Relaxed crystal structures

GdCu5In (R-3m), relaxed in r2SCAN:
{"group": "R-3m", "cell": {"a": 4.954, "c": 30.335}, "sites": [["Gd", "3a", 0, 0, 0], ["Gd", "3b", 0, 0, 0.5], ["Cu", "6c", 0, 0, 0.1661], ["Cu", "6c", 0, 0, 0.3024], ["Cu", "18h", 0.1664, 0.8336, 0.9012], ["In", "6c", 0, 0, 0.3895]]}

LaInPb5 (Cm), relaxed in r2SCAN:
{"group": "Cm", "cell": {"a": 11.662, "b": 4.593, "c": 8.134, "beta": 103.72}, "sites": [["La", "2a", 0, 0, 0], ["Pb", "2a", 0.2703, 0, 0.8517], ["Pb", "2a", 0.567, 0, 0.7009], ["Pb", "2a", 0.8358, 0, 0.58], ["In", "2a", 0.1556, 0, 0.4139], ["Pb", "2a", 0.4405, 0, 0.3002], ["Pb", "2a", 0.7289, 0, 0.1502]]}

CuAu5In (P21/m), relaxed in r2SCAN:
{"group": "P2_1/m", "cell": {"a": 7.695, "b": 4.741, "c": 7.589, "beta": 119.45}, "sites": [["Cu", "2e", 0.3225, 0.25, 0.658], ["Au", "2e", 0.4795, 0.25, 0.097], ["Au", "2e", 0.6147, 0.25, 0.5215], ["In", "2e", 0.7533, 0.25, 0.9453], ["Au", "2e", 0.8978, 0.25, 0.385], ["Au", "2e", 0.0607, 0.25, 0.8135], ["Au", "2e", 0.1871, 0.25, 0.2506]]}

MnCd5In (P1), relaxed in r2SCAN:
{"group": "P1", "cell": {"a": 5.476, "b": 5.447, "c": 5.21, "alpha": 99.82, "beta": 97.84, "gamma": 101.12}, "sites": [["Mn", "1a", 0, 0, 0], ["In", "1a", 0.1355, 0.2642, 0.5646], ["Cd", "1a", 0.269, 0.5728, 0.1404], ["Cd", "1a", 0.4377, 0.8589, 0.7242], ["Cd", "1a", 0.5654, 0.1369, 0.2731], ["Cd", "1a", 0.7231, 0.4372, 0.8658], ["Cd", "1a", 0.8497, 0.716, 0.433]]}

MnAu5In (Cm), relaxed in r2SCAN:
{"group": "Cm", "cell": {"a": 9.356, "b": 3.77, "c": 7.105, "beta": 92.5}, "sites": [["Mn", "2a", 0, 0, 0], ["Au", "2a", 0.3018, 0, 0.8679], ["Au", "2a", 0.5873, 0, 0.7337], ["Au", "2a", 0.8747, 0, 0.5833], ["In", "2a", 0.1509, 0, 0.4308], ["Au", "2a", 0.4259, 0, 0.274], ["Au", "2a", 0.7041, 0, 0.1337]]}
